Relaxed crystal structures

Hf6ON (R-3), relaxed in r2SCAN+rVV10:
{"group": "R-3", "cell": {"a": 5.543, "c": 15.412}, "sites": [["Hf", "18f", 0.0038, 0.3434, 0.2497], ["O", "3a", 0, 0, 0], ["N", "3b", 0, 0, 0.5]]}

Hf2ZrGaN (Cmcm), relaxed in r2SCAN+rVV10:
{"group": "Cmcm", "cell": {"a": 3.351, "b": 11.18, "c": 8.78}, "sites": [["Hf", "8f", 0, 0.3713, 0.0455], ["Zr", "4c", 0, 0.05, 0.25], ["Ga", "4c", 0, 0.7497, 0.25], ["N", "4a", 0, 0, 0]]}

Hf4BN2 (Cmcm), relaxed in r2SCAN+rVV10:
{"group": "Cmcm", "cell": {"a": 3.267, "b": 10.536, "c": 10.977}, "sites": [["Hf", "4a", 0, 0, 0], ["Hf", "4c", 0, 0.444, 0.25], ["Hf", "8f", 0, 0.2719, 0.6164], ["B", "4c", 0, 0.1081, 0.25], ["N", "8f", 0, 0.3649, 0.0636]]}

Hf2ZrIrN (Cmcm), relaxed in r2SCAN+rVV10:
{"group": "Cmcm", "cell": {"a": 3.251, "b": 11.437, "c": 8.807}, "sites": [["Hf", "8f", 0, 0.3689, 0.0573], ["Zr", "4c", 0, 0.0545, 0.25], ["Ir", "4c", 0, 0.748, 0.25], ["N", "4a", 0, 0, 0]]}

Hf5Si3N (P63/mcm), relaxed in r2SCAN+rVV10:
{"group": "P6_3/mcm", "cell": {"a": 7.782, "c": 5.509}, "sites": [["Hf", "4d", "1/3", "2/3", 0], ["Hf", "6g", 0.2354, 0, 0.25], ["Si", "6g", 0.5948, 0, 0.25], ["N", "2b", 0, 0, 0]]}
